Relaxed point defects in SnHf3O8 (P1)

Each is one defect in a periodic cell, named by the atoms that it adds and removes. Nearby atoms may have rearranged, and its site needn't be the most stable one. Unless it was free, the lattice is the bulk crystal's, which may come from another functional.

Hf in place of one O atom (Hf22O55Sn7, charge +3, atomic moments summing to 0.7 μB), loosely relaxed in r2SCAN:
84
Lattice="5.9583 -5.1456 -5.2393 10.1954 4.9527 0.1255 3.6232 -0.1003 10.7598" pbc="T T T"
Hf 9.961 -2.441 -4.134
Hf 6.951 -2.948 -3.467
Sn 12.03 -0.062 -3.472
O 8.414 -1.387 -3.194
O 13.614 -1.212 -3.101
O 5.162 -3.775 -2.963
O 10.859 -1.495 -2.34
O 5.934 -1.416 -2.233
O 7.712 -3.878 -1.858
O 12.811 0.828 -1.786
Hf 14.528 -0.356 -1.366
Hf 9.317 -0.327 -1.379
Hf 11.505 2.128 -1.023
Hf 11.679 -2.83 -0.87
Hf 6.511 -2.704 -0.614
O 2.885 -1.445 -0.477
O 13.278 -1.671 -0.402
O 8.108 -1.518 -0.34
O 4.796 1.385 -0.318
O 9.958 -3.731 -0.199
O 9.883 1.22 -0.225
O 15.009 1.227 -0.085
O 10.404 3.665 0.188
O 5.289 -1.199 0.343
O 10.549 -1.282 0.36
O 15.652 -1.333 0.454
Sn 1.76 -0.232 0.811
O 12.325 1.388 0.817
O 7.166 1.484 0.793
O 7.34 -3.683 0.933
Hf 9.038 -2.477 1.313
Hf 8.913 2.601 1.282
Hf 14.04 2.38 1.39
Sn 6.141 0.033 1.775
Sn 11.288 -0.025 1.801
Sn 16.476 -0.223 1.964
O 7.724 -1.163 2.182
O 12.844 -1.272 2.285
O 4.46 1.11 2.364
O 12.781 3.633 2.391
O 9.643 1.038 2.491
O 9.809 -3.985 2.578
O 14.881 0.978 2.631
O 4.962 -1.383 2.954
O 10.074 -1.442 3.023
O 9.922 3.518 3.018
O 15.244 -1.587 3.104
O 12.05 0.82 3.539
O 6.895 0.919 3.501
O 17.229 0.715 3.705
Hf 3.394 -0.185 3.889
Hf 8.535 -0.237 3.91
Hf 13.694 -0.376 4.024
Hf 5.694 -2.83 4.208
Hf 10.948 -2.813 4.21
Hf 10.853 2.27 4.335
O 7.329 -1.638 4.771
O 12.522 -1.761 4.939
O 12.363 3.504 4.964
O 14.204 1.284 5.111
O 9.439 -3.79 5.223
O 9.23 1.225 5.176
O 4.613 -1.163 5.587
O 14.913 -1.276 5.735
O 9.818 -1.45 5.876
O 16.507 1.306 6.214
O 6.46 1.438 6.157
O 11.642 1.384 6.171
Hf 7.883 -2.583 6.473
Hf 13.327 2.506 6.617
Hf 8.163 2.592 6.573
Sn 5.417 -0.015 7.1
Sn 10.528 0.039 7.1
O 7.045 -1.175 7.562
O 12.11 3.785 7.638
O 8.906 1.032 7.871
O 14.027 0.963 7.932
O 14.485 3.505 8.371
O 6.177 0.801 8.927
O 11.326 0.762 8.865
Hf 7.939 -0.328 9.273
Hf 12.929 4.675 9.36
Hf 10.161 2.184 9.706
O 11.668 3.382 10.255

Hf in place of one O atom (Hf22O55Sn7, charge +1, atomic moments summing to 0.8 μB), loosely relaxed in r2SCAN:
84
Lattice="5.9583 -5.1456 -5.2393 10.1954 4.9527 0.1255 3.6232 -0.1003 10.7598" pbc="T T T"
Hf 9.911 -2.478 -4.144
Hf 7.05 -2.902 -3.564
Sn 12.03 -0.05 -3.492
O 8.422 -1.293 -3.229
O 13.611 -1.217 -3.113
O 5.226 -3.775 -2.712
O 5.84 -1.355 -2.353
O 10.845 -1.496 -2.339
O 7.808 -3.98 -1.847
O 12.789 0.804 -1.765
Hf 14.529 -0.363 -1.373
Hf 9.294 -0.348 -1.387
Hf 11.496 2.129 -1.005
Hf 11.681 -2.859 -0.911
Hf 6.449 -2.815 -0.843
O 2.86 -1.442 -0.455
O 13.263 -1.7 -0.427
O 8.06 -1.584 -0.426
O 4.796 1.387 -0.322
O 9.99 -3.762 -0.18
O 9.865 1.208 -0.234
O 14.992 1.165 -0.016
O 10.369 3.638 0.184
O 10.505 -1.285 0.344
O 5.293 -1.221 0.306
O 15.657 -1.341 0.437
O 12.308 1.393 0.831
O 7.166 1.462 0.785
O 7.3 -3.679 0.861
Sn 1.688 -0.241 0.913
Hf 8.99 -2.509 1.268
Hf 8.9 2.58 1.271
Hf 14.068 2.39 1.386
Sn 6.161 -0.005 1.769
Sn 11.277 -0.043 1.803
Sn 16.465 -0.185 1.938
O 7.742 -1.188 2.19
O 12.896 -1.203 2.229
O 4.522 1.109 2.382
O 12.798 3.581 2.422
O 9.64 1.025 2.481
O 9.759 -4.001 2.582
O 14.885 1.003 2.66
O 10.097 -1.456 3.015
O 5.001 -1.391 2.963
O 9.922 3.496 3.006
O 15.26 -1.565 3.09
O 6.926 0.888 3.507
O 12.046 0.819 3.555
O 17.227 0.739 3.694
Hf 8.583 -0.283 3.94
Hf 3.388 -0.186 3.881
Hf 13.725 -0.342 4.018
Hf 18.874 -0.451 4.139
Hf 5.747 -2.809 4.28
Hf 10.975 -2.822 4.289
Hf 10.865 2.275 4.337
O 7.352 -1.627 4.842
O 12.569 -1.726 4.863
O 12.374 3.496 4.98
O 9.233 1.243 5.162
O 14.244 1.29 5.16
O 9.371 -3.787 5.271
O 4.619 -1.172 5.611
O 14.912 -1.268 5.722
O 9.811 -1.349 5.775
O 11.635 1.409 6.186
O 6.452 1.452 6.159
O 16.617 1.31 6.265
Hf 8.031 -2.542 6.587
Hf 13.322 2.523 6.642
Hf 8.157 2.607 6.555
Sn 5.392 0.007 7.103
Sn 10.5 0.067 7.099
O 6.988 -1.17 7.584
O 12.094 3.813 7.635
O 14.03 0.971 7.935
O 8.883 1.077 7.867
O 14.455 3.508 8.39
O 6.168 0.816 8.91
O 11.302 0.776 8.872
Hf 7.89 -0.318 9.288
Hf 10.133 2.199 9.701
O 11.644 3.386 10.251

Hf in place of one O atom (Hf22O55Sn7, charge +5, atomic moments summing to 0.7 μB), loosely relaxed in r2SCAN:
84
Lattice="5.9583 -5.1456 -5.2393 10.1954 4.9527 0.1255 3.6232 -0.1003 10.7598" pbc="T T T"
O 8.195 -3.709 -4.647
Hf 9.707 -2.425 -4.123
Sn 12.092 -0.059 -3.584
O 8.524 -1.114 -3.211
O 13.653 -1.221 -3.07
O 5.451 -3.81 -2.895
O 10.94 -1.466 -2.415
O 5.824 -1.162 -2.032
O 7.773 -4.202 -1.912
O 12.807 0.872 -1.843
Hf 9.547 -0.265 -1.523
Hf 14.453 -0.301 -1.363
Hf 6.506 -2.955 -1.117
Hf 11.561 2.214 -0.98
Hf 11.577 -2.821 -0.916
O 8.081 -1.548 -0.596
O 2.914 -1.562 -0.508
O 13.172 -1.591 -0.447
Hf 6.78 -0.037 -0.39
O 9.924 -3.759 -0.179
O 9.881 1.287 -0.22
O 15.009 1.316 -0.187
O 10.458 -1.261 0.268
O 15.586 -1.251 0.331
O 10.479 3.799 0.305
O 5.265 -1.042 0.507
O 7.281 -3.637 0.729
O 12.306 1.366 0.818
O 7.171 1.419 0.885
Hf 8.977 -2.532 1.264
Hf 8.968 2.627 1.303
Hf 13.956 2.453 1.353
Sn 1.082 0.078 1.591
Sn 16.45 -0.137 1.821
Sn 11.201 -0.015 1.775
O 7.733 -1.083 2.067
O 2.593 -1.154 2.168
O 12.778 -1.177 2.21
Sn 6.026 -0.039 2.233
O 9.7 -4.032 2.511
O 4.495 1.22 2.488
O 14.847 0.988 2.583
O 9.639 1.093 2.579
O 15.091 -1.617 2.897
O 10.081 -1.497 2.966
O 10.046 3.651 2.951
O 4.882 -1.467 3.077
O 12.035 0.892 3.508
O 17.195 0.672 3.592
O 6.943 0.917 3.692
Hf 3.357 -0.255 3.953
Hf 8.63 -0.298 3.979
Hf 13.616 -0.312 3.951
Hf 18.913 -0.434 4.093
Hf 5.755 -2.913 4.286
Hf 10.907 -2.854 4.349
Hf 10.815 2.255 4.373
O 7.345 -1.68 4.734
O 12.5 -1.705 4.9
O 12.304 3.497 5.038
O 9.296 -3.837 5.15
O 14.257 1.219 5.191
O 9.166 1.296 5.211
O 9.742 -1.351 5.629
O 4.567 -1.206 5.627
O 14.936 -1.373 5.654
O 11.67 1.339 6.101
O 6.397 1.518 6.14
O 16.728 1.27 6.204
Hf 8.017 2.725 6.412
Hf 8.175 -2.581 6.461
Hf 13.276 2.488 6.65
Sn 5.381 0.006 7.016
Sn 10.524 -0.017 7.017
O 7.104 -1.12 7.449
O 11.832 3.579 7.786
O 14.08 0.981 7.912
O 14.42 3.526 8.381
O 6.148 0.91 8.729
O 11.35 0.906 8.942
Hf 7.585 -0.362 9.286
Hf 10.259 2.667 9.512
O 8.802 1.195 9.888
O 11.733 3.524 10.423

Hf in place of one O atom (Hf22O55Sn7, charge -1, atomic moments summing to 0.8 μB), loosely relaxed in r2SCAN:
84
Lattice="5.9583 -5.1456 -5.2393 10.1954 4.9527 0.1255 3.6232 -0.1003 10.7598" pbc="T T T"
Hf 9.978 -2.488 -4.109
Hf 7.044 -2.868 -3.565
Sn 12.045 -0.039 -3.486
O 13.648 -1.192 -3.145
O 8.579 -1.559 -3.007
O 5.234 -3.831 -2.772
O 5.683 -1.471 -2.301
O 10.969 -1.467 -2.334
O 7.783 -4.014 -1.828
O 12.808 0.827 -1.77
Hf 9.294 -0.378 -1.38
Hf 14.55 -0.342 -1.401
Hf 11.503 2.127 -1.001
Hf 11.709 -2.862 -0.915
Hf 6.446 -2.809 -0.862
O 2.859 -1.442 -0.456
O 13.28 -1.691 -0.441
O 8.037 -1.56 -0.377
O 9.995 -3.738 -0.176
O 9.903 1.191 -0.212
O 4.824 1.322 -0.243
O 14.994 1.175 -0.028
O 10.4 3.609 0.21
O 10.517 -1.287 0.321
O 5.31 -1.222 0.336
O 15.656 -1.318 0.433
O 12.327 1.391 0.843
O 7.172 1.466 0.818
O 7.297 -3.662 0.877
Sn 1.695 -0.178 0.871
Hf 8.994 -2.504 1.26
Hf 8.913 2.563 1.276
Hf 14.082 2.415 1.374
Sn 6.18 -0.014 1.787
Sn 11.28 -0.04 1.791
Sn 16.465 -0.162 1.939
O 7.745 -1.216 2.228
O 12.922 -1.184 2.225
O 4.575 1.138 2.444
O 12.805 3.626 2.376
O 9.632 1.008 2.481
O 9.748 -3.989 2.581
O 14.858 1.012 2.66
O 10.138 -1.458 2.932
O 4.983 -1.393 2.949
O 9.927 3.488 3
O 15.298 -1.529 3.096
O 6.941 0.869 3.532
O 12.026 0.803 3.583
O 17.204 0.739 3.703
Hf 3.39 -0.139 3.86
Hf 13.714 -0.366 4.027
Hf 8.606 -0.347 3.97
Hf 18.857 -0.478 4.147
Hf 5.715 -2.812 4.27
Hf 10.899 -2.837 4.279
Hf 10.884 2.302 4.354
O 7.206 -1.581 4.837
O 12.546 -1.749 4.891
O 12.384 3.575 4.928
O 9.216 1.263 5.143
O 14.211 1.285 5.158
O 9.332 -3.947 5.268
O 9.586 -1.587 5.47
O 4.605 -1.132 5.603
O 14.916 -1.267 5.721
O 16.582 1.309 6.245
O 6.451 1.481 6.182
O 11.643 1.679 6.192
Hf 8.006 -2.529 6.541
Hf 8.178 2.603 6.566
Hf 13.345 2.578 6.634
Sn 10.56 0.119 6.981
Sn 5.387 0.025 7.109
O 6.975 -1.141 7.539
O 12.13 3.886 7.604
O 14.027 0.978 7.93
O 8.807 1.172 7.989
O 14.462 3.512 8.408
O 6.122 0.781 8.947
O 11.352 0.786 8.943
Hf 7.898 -0.321 9.259
Hf 10.117 2.147 9.689
O 11.651 3.345 10.234

Sn in place of one O atom (Hf21O55Sn8, charge +2), loosely relaxed in r2SCAN:
84
Lattice="5.9583 -5.1456 -5.2393 10.1954 4.9527 0.1255 3.6232 -0.1003 10.7598" pbc="T T T"
Hf 10.005 -2.372 -4.111
Sn 12.093 0.034 -3.493
Sn 16.649 -0.134 -3.275
O 8.581 -1.27 -3.215
O 13.669 -1.161 -3.09
O 5.073 -3.812 -2.724
O 5.848 -1.416 -2.467
O 10.949 -1.478 -2.339
O 7.656 -4.234 -1.77
O 12.709 0.817 -1.667
Hf 9.377 -0.356 -1.405
Hf 14.35 -0.345 -1.189
Hf 6.52 -2.81 -0.981
Hf 11.643 -2.895 -0.91
Hf 11.486 2.231 -0.921
O 2.915 -1.386 -0.553
O 8.099 -1.634 -0.516
O 4.909 1.477 -0.46
O 13.178 -1.696 -0.354
O 9.941 -3.77 -0.215
O 9.882 1.214 -0.202
O 15.015 1.254 -0.073
O 5.329 -1.154 0.234
O 10.502 -1.283 0.327
O 10.263 3.667 0.261
O 15.581 -1.303 0.468
Sn 2.651 0.378 0.577
O 7.153 1.454 0.732
O 7.237 -3.607 0.854
O 12.349 1.451 0.89
Hf 8.962 -2.508 1.231
Hf 8.799 2.512 1.217
Hf 14.115 2.423 1.369
Sn 6.166 -0.002 1.742
Sn 11.291 -0.029 1.775
Sn 16.443 -0.151 1.927
O 2.749 -1.104 2.112
O 7.782 -1.122 2.133
O 12.84 -1.262 2.284
O 4.567 1.156 2.42
O 9.696 1.098 2.509
O 9.772 -3.968 2.552
O 14.825 0.983 2.647
O 10.082 -1.439 2.945
O 5.056 -1.417 2.952
O 15.221 -1.573 3.075
O 9.916 3.578 3.117
O 6.929 0.917 3.469
O 12.036 0.777 3.576
O 17.205 0.732 3.675
Hf 3.418 -0.244 3.901
Hf 8.561 -0.243 3.922
Hf 13.709 -0.377 4.037
Hf 18.857 -0.458 4.126
Hf 10.851 -2.738 4.222
Hf 5.78 -2.815 4.319
Hf 10.833 2.175 4.388
O 7.377 -1.615 4.817
O 12.386 3.397 4.898
O 12.498 -1.784 4.956
O 9.128 1.326 5.105
O 9.343 -3.78 5.167
O 14.269 1.267 5.175
O 9.8 -1.27 5.609
O 4.598 -1.183 5.621
O 14.928 -1.209 5.736
O 6.43 1.422 6.153
O 11.6 1.363 6.178
O 16.725 1.375 6.292
Hf 8.222 -2.469 6.547
Hf 13.307 2.49 6.631
Hf 8.146 2.56 6.589
Sn 10.646 -0.14 7.102
Sn 5.396 -0.014 7.12
O 7.062 -1.125 7.506
O 12.074 3.81 7.593
O 9.007 1.026 7.776
O 14.049 1.003 7.934
O 14.452 3.54 8.417
O 11.363 0.722 8.852
O 6.156 0.866 8.917
Hf 8.025 -0.281 9.149
Hf 10.195 2.184 9.566
O 11.605 3.406 10.23

Sn in place of one O atom (Hf21O55Sn8, charge +4), loosely relaxed in r2SCAN:
84
Lattice="5.9583 -5.1456 -5.2393 10.1954 4.9527 0.1255 3.6232 -0.1003 10.7598" pbc="T T T"
Hf 9.984 -2.276 -4.006
Sn 12.107 0.055 -3.498
O 8.579 -1.183 -3.168
O 13.639 -1.184 -3.063
O 5.233 -3.931 -2.83
O 5.886 -1.496 -2.537
O 10.937 -1.469 -2.305
O 7.695 -4.228 -1.838
O 12.772 0.873 -1.711
Hf 9.355 -0.295 -1.364
Hf 14.373 -0.343 -1.21
Hf 6.541 -2.819 -0.969
Hf 11.527 2.231 -0.938
Hf 11.663 -2.841 -0.835
O 2.985 -1.379 -0.582
O 8.102 -1.627 -0.516
O 13.179 -1.635 -0.295
O 4.664 1.297 -0.331
O 9.947 -3.759 -0.238
O 9.882 1.317 -0.208
O 15.001 1.276 -0.12
O 5.368 -1.208 0.204
O 10.479 -1.236 0.336
Sn 2.755 0.454 0.316
O 10.354 3.822 0.398
O 15.589 -1.301 0.486
O 7.251 -3.637 0.818
O 7.079 1.501 0.778
O 12.347 1.443 0.876
Hf 8.94 -2.49 1.234
Hf 8.794 2.538 1.243
Hf 14.1 2.417 1.349
Sn 6.111 -0.011 1.725
Sn 11.278 -0.015 1.796
Sn 16.456 -0.158 1.933
O 2.611 -1.069 2.027
O 7.718 -1.128 2.135
Sn 10.918 4.871 2.067
O 4.398 1.09 2.27
O 12.779 -1.308 2.352
O 9.803 -3.943 2.542
O 9.655 1.099 2.503
O 14.816 0.966 2.627
O 4.951 -1.432 2.919
O 10.021 -1.407 2.926
O 15.21 -1.592 3.118
O 9.918 3.538 3.142
O 6.816 0.908 3.476
O 12.022 0.772 3.592
O 17.218 0.741 3.659
Hf 3.446 -0.235 3.894
Hf 8.507 -0.223 3.918
Hf 13.698 -0.38 4.046
Hf 18.864 -0.423 4.123
Hf 10.849 -2.677 4.175
Hf 5.778 -2.817 4.311
Hf 10.825 2.162 4.427
O 7.384 -1.643 4.804
O 12.404 3.393 4.865
O 12.504 -1.797 5.025
O 9.416 -3.765 5.147
O 9.098 1.331 5.132
O 14.295 1.229 5.201
O 4.616 -1.191 5.618
O 9.809 -1.241 5.586
O 14.961 -1.277 5.758
O 16.771 1.327 6.246
O 6.438 1.433 6.186
O 11.606 1.393 6.209
Hf 8.28 -2.544 6.496
Hf 13.314 2.506 6.633
Hf 8.147 2.585 6.619
Sn 10.639 -0.106 7.09
Sn 5.402 -0.021 7.121
O 7.068 -1.181 7.465
O 12.122 3.856 7.572
O 8.988 1.025 7.827
O 14.072 1.02 7.955
O 14.467 3.567 8.465
O 11.284 0.733 8.913
O 6.168 0.846 8.944
Hf 8.093 -0.407 9.017
Hf 10.122 2.175 9.674
O 11.668 3.334 10.188

Sn in place of one O atom (Hf21O55Sn8, charge +6), loosely relaxed in r2SCAN:
84
Lattice="5.9583 -5.1456 -5.2393 10.1954 4.9527 0.1255 3.6232 -0.1003 10.7598" pbc="T T T"
O 8.069 -3.624 -4.458
Hf 9.797 -2.181 -4
Sn 12.232 -0.033 -3.631
Sn 6.749 -4.989 -3.45
O 8.516 -1.062 -3.057
O 13.667 -1.246 -2.998
O 5.237 -3.838 -2.77
O 5.805 -1.371 -2.454
O 10.862 -1.266 -2.328
O 12.583 0.916 -1.853
O 7.689 -4.149 -1.806
Hf 9.25 -0.297 -1.214
Hf 14.42 -0.276 -1.25
Hf 6.499 -2.769 -0.965
Hf 11.72 -2.717 -0.851
Hf 11.653 2.378 -0.843
O 3.043 -1.287 -0.655
O 7.994 -1.538 -0.381
O 4.7 1.395 -0.43
O 9.981 -3.646 -0.252
O 13.179 -1.488 -0.294
O 9.942 1.406 -0.332
O 14.96 1.354 -0.071
O 10.451 -1.19 0.397
O 15.608 -1.198 0.449
O 10.451 3.879 0.371
O 5.261 -1.093 0.495
Sn 3.545 0.14 0.677
O 7.227 -3.585 0.842
O 7.219 1.45 0.768
O 12.378 1.441 0.897
Hf 8.91 2.578 1.241
Hf 8.968 -2.503 1.311
Hf 14.1 2.294 1.51
Sn 6.312 0.016 1.871
Sn 11.325 -0.036 1.868
O 2.626 -1.005 2.045
Sn 16.471 -0.114 1.97
O 7.848 -1.135 2.257
O 4.46 1.152 2.253
O 12.904 -1.187 2.362
O 9.718 -4.031 2.544
O 9.742 1.13 2.532
O 14.879 1.02 2.806
O 10.161 -1.454 3.047
O 4.962 -1.372 3.036
O 15.257 -1.524 3.139
O 10.018 3.681 3.058
O 6.898 0.978 3.549
O 12.17 0.945 3.558
O 17.252 0.785 3.687
Hf 3.467 -0.135 3.949
Hf 8.635 -0.236 4.004
Hf 18.88 -0.422 4.128
Hf 13.736 -0.338 4.102
Hf 10.825 2.249 4.344
Hf 5.838 -2.783 4.391
Hf 10.939 -2.793 4.364
O 7.403 -1.605 4.819
O 12.397 3.503 4.894
O 12.48 -1.603 5.051
O 9.149 1.418 5.103
O 9.348 -3.767 5.199
O 4.575 -1.085 5.587
O 14.4 1.168 5.554
O 9.794 -1.18 5.666
O 14.953 -1.352 5.768
O 11.646 1.436 6.144
O 6.442 1.565 6.14
O 16.871 1.316 6.251
Hf 8.305 -2.486 6.53
Hf 13.225 2.674 6.543
Hf 8.18 2.698 6.583
Sn 5.368 0.09 7.034
Sn 10.637 0.014 7.099
O 6.988 -1.109 7.334
O 12.048 3.847 7.64
O 9.023 1.147 7.746
O 14.392 3.349 8.361
Hf 7.931 -0.188 8.798
O 6.166 0.942 8.776
O 11.385 0.901 8.861
Hf 10.162 2.243 9.717
O 11.658 3.444 10.311

Sn in place of one O atom (Hf21O55Sn8, charge -2), loosely relaxed in r2SCAN:
84
Lattice="5.9583 -5.1456 -5.2393 10.1954 4.9527 0.1255 3.6232 -0.1003 10.7598" pbc="T T T"
Hf 10.094 -2.442 -4.079
Sn 7.573 -3.017 -3.677
Sn 12.112 0.025 -3.517
O 13.679 -1.196 -3.164
O 4.988 -3.801 -2.636
O 10.959 -1.488 -2.349
O 5.745 -1.241 -2.321
O 12.705 0.699 -1.65
Hf 9.357 -0.323 -1.444
Hf 4.18 -0.246 -1.427
O 7.509 -4.626 -1.306
Hf 14.486 -0.342 -1.308
Hf 6.516 -2.879 -1.057
Hf 11.527 2.17 -0.97
Hf 11.669 -2.889 -0.917
O 8.135 -1.669 -0.604
O 2.938 -1.589 -0.557
O 13.235 -1.711 -0.44
O 4.776 1.394 -0.312
O 9.956 -3.769 -0.221
O 9.856 1.206 -0.226
O 15.04 1.145 0.007
O 10.316 3.622 0.209
O 10.521 -1.286 0.317
O 5.311 -1.188 0.286
O 15.659 -1.335 0.41
O 7.093 1.474 0.777
O 12.276 1.419 0.892
O 7.202 -3.46 0.953
Hf 8.983 -2.512 1.222
Hf 8.813 2.492 1.183
Hf 14.08 2.451 1.312
Sn 1.027 -0.331 1.636
Sn 11.278 -0.066 1.808
Sn 6.155 -0.045 1.775
Sn 16.405 -0.077 1.857
O 7.836 -1.08 2.1
O 12.923 -1.176 2.186
O 12.858 3.623 2.378
O 9.757 -4.013 2.479
O 4.596 1.12 2.451
O 9.662 1.052 2.472
O 14.781 1.009 2.653
O 10.117 -1.469 2.983
O 15.263 -1.54 3.039
O 5.059 -1.442 2.953
O 9.98 3.503 2.976
O 6.928 0.887 3.505
O 11.994 0.734 3.63
O 17.118 0.675 3.682
Hf 3.389 -0.264 3.939
Hf 8.583 -0.268 3.945
Hf 13.736 -0.359 4.025
Hf 18.834 -0.451 4.067
Hf 5.788 -2.82 4.348
Hf 10.908 -2.837 4.305
Hf 10.847 2.193 4.398
O 12.604 -1.792 4.801
O 7.355 -1.627 4.789
O 12.507 3.217 4.909
O 9.147 -3.774 5.002
O 9.107 1.387 5.065
O 14.287 1.225 5.248
O 4.603 -1.181 5.621
O 9.669 -1.041 5.611
O 15.015 -1.228 5.671
O 6.431 1.459 6.167
O 16.733 1.379 6.312
O 11.493 1.48 6.273
Hf 8.171 2.594 6.548
Hf 8.345 -2.536 6.604
Hf 13.294 2.491 6.664
Sn 5.425 -0.027 7.11
Sn 10.532 -0.035 7.18
O 12.4 -0.913 7.351
O 7.065 -1.141 7.502
O 12.099 3.927 7.487
O 8.922 1.135 7.868
O 14.124 1.046 7.979
O 14.442 3.525 8.395
O 6.105 0.801 8.927
O 11.299 0.766 8.938
Hf 10.062 2.187 9.621
O 11.644 3.307 10.137

Sn in place of one O atom (Hf21O55Sn8, charge -4), loosely relaxed in r2SCAN:
84
Lattice="5.9583 -5.1456 -5.2393 10.1954 4.9527 0.1255 3.6232 -0.1003 10.7598" pbc="T T T"
Hf 10.143 -2.419 -4.032
Sn 7.576 -2.851 -3.643
Sn 12.129 0.02 -3.504
O 13.702 -1.208 -3.179
O 5.043 -3.96 -2.745
O 11.088 -1.499 -2.329
O 5.426 -1.504 -2.175
O 7.688 0.853 -1.786
O 12.748 0.704 -1.63
Hf 9.37 -0.301 -1.476
Hf 4.132 -0.217 -1.419
O 7.51 -4.596 -1.316
Hf 14.514 -0.359 -1.311
Hf 6.486 -2.848 -1.026
Hf 11.542 2.189 -0.967
Hf 11.682 -2.885 -0.89
O 8.138 -1.647 -0.606
O 13.294 -1.765 -0.455
O 2.923 -1.592 -0.537
O 9.958 -3.768 -0.181
O 9.89 1.21 -0.219
O 4.793 1.335 -0.186
O 15.025 1.141 0.001
O 10.33 3.629 0.233
O 10.547 -1.267 0.25
O 5.313 -1.196 0.341
O 15.681 -1.352 0.406
O 7.114 1.469 0.806
O 12.273 1.441 0.916
O 7.197 -3.446 0.971
Hf 8.993 -2.491 1.19
Hf 8.844 2.493 1.181
Hf 14.064 2.481 1.33
Sn 0.976 -0.199 1.642
Sn 11.302 -0.069 1.782
Sn 6.124 -0.02 1.788
Sn 16.403 -0.069 1.862
O 7.81 -1.082 2.073
O 12.998 -1.121 2.136
O 2.675 -1.217 2.189
O 9.705 -3.98 2.517
O 9.663 1.044 2.474
O 4.577 1.141 2.523
O 14.773 1.025 2.66
O 10.177 -1.494 2.796
O 15.32 -1.526 3.027
O 5.033 -1.438 2.962
O 10.019 3.481 2.979
O 6.903 0.875 3.529
O 11.986 0.706 3.648
O 17.1 0.672 3.701
Hf 8.58 -0.307 3.863
Hf 3.38 -0.236 3.922
Hf 13.745 -0.387 4.028
Hf 18.813 -0.475 4.078
Hf 10.794 -2.822 4.308
Hf 5.763 -2.818 4.353
Hf 10.854 2.181 4.418
O 12.601 -1.829 4.722
O 7.235 -1.582 4.777
O 12.543 3.203 4.831
O 9.12 -3.885 5.085
O 9.144 1.278 5.133
O 9.567 -1.372 5.193
O 14.278 1.202 5.27
O 15.059 -1.251 5.647
O 4.575 -1.15 5.627
O 6.404 1.513 6.226
O 16.717 1.395 6.332
O 11.537 1.617 6.307
Hf 8.324 -2.499 6.608
Hf 8.199 2.56 6.587
Hf 13.313 2.514 6.654
Sn 10.594 -0.068 7.066
Sn 5.38 0.01 7.128
O 12.723 -0.809 7.305
O 12.137 3.993 7.44
O 7.014 -1.09 7.456
O 14.203 1.114 8.011
O 8.761 1.208 8.058
O 14.427 3.548 8.414
O 6.005 0.754 8.985
Hf 10.032 2.131 9.631
O 11.654 3.261 10.111

Sn in place of one O atom (Hf21O55Sn8, charge +3, atomic moments summing to 0.9 μB), loosely relaxed in r2SCAN:
84
Lattice="5.9583 -5.1456 -5.2393 10.1954 4.9527 0.1255 3.6232 -0.1003 10.7598" pbc="T T T"
Hf 9.989 -2.316 -4.067
Sn 12.098 0.043 -3.492
O 8.579 -1.223 -3.194
Sn 16.766 -0.21 -3.225
O 13.651 -1.175 -3.075
O 5.146 -3.876 -2.772
O 5.868 -1.46 -2.506
O 10.94 -1.475 -2.321
O 7.665 -4.238 -1.809
O 12.736 0.847 -1.685
Hf 9.364 -0.324 -1.385
Hf 14.362 -0.34 -1.199
Hf 6.528 -2.817 -0.974
Hf 11.652 -2.868 -0.873
Hf 11.507 2.235 -0.922
O 2.958 -1.367 -0.56
O 8.098 -1.631 -0.516
O 4.803 1.38 -0.403
O 13.179 -1.67 -0.33
O 9.94 -3.765 -0.23
O 9.882 1.268 -0.209
O 15.002 1.271 -0.095
O 5.346 -1.181 0.222
O 10.489 -1.258 0.333
O 10.304 3.737 0.339
O 15.585 -1.298 0.474
Sn 2.703 0.428 0.455
O 7.244 -3.624 0.835
O 7.119 1.474 0.758
O 12.346 1.455 0.885
Hf 8.952 -2.501 1.232
Hf 8.793 2.522 1.232
Hf 14.106 2.427 1.365
Sn 6.141 -0.007 1.735
Sn 11.285 -0.021 1.785
Sn 16.452 -0.156 1.931
O 2.67 -1.077 2.065
O 7.75 -1.129 2.136
O 12.821 -1.27 2.305
O 4.48 1.118 2.334
O 9.674 1.094 2.504
O 9.79 -3.955 2.553
O 14.828 0.978 2.637
O 4.996 -1.424 2.938
O 10.058 -1.425 2.938
O 15.22 -1.586 3.093
O 9.918 3.557 3.129
O 6.869 0.906 3.478
O 12.032 0.781 3.579
O 17.213 0.734 3.671
Hf 3.429 -0.24 3.892
Hf 8.537 -0.236 3.921
Hf 13.707 -0.374 4.035
Hf 18.859 -0.444 4.129
Hf 10.851 -2.712 4.207
Hf 5.779 -2.817 4.316
Hf 10.831 2.169 4.406
O 7.382 -1.632 4.81
O 12.397 3.395 4.879
O 12.502 -1.775 4.98
O 9.114 1.328 5.115
O 9.384 -3.78 5.169
O 14.281 1.251 5.186
O 9.803 -1.257 5.598
O 4.609 -1.185 5.623
O 14.952 -1.244 5.741
O 6.429 1.433 6.177
O 11.603 1.381 6.193
O 16.744 1.349 6.271
Hf 8.25 -2.513 6.522
Hf 13.312 2.499 6.632
Hf 8.148 2.575 6.601
Sn 10.644 -0.121 7.092
Sn 5.399 -0.017 7.126
O 7.063 -1.156 7.484
O 12.105 3.84 7.578
O 8.998 1.023 7.792
O 14.057 1.01 7.941
O 14.46 3.552 8.446
O 11.317 0.726 8.883
O 6.165 0.851 8.948
Hf 8.066 -0.347 9.073
Hf 10.144 2.171 9.627
O 11.642 3.358 10.204
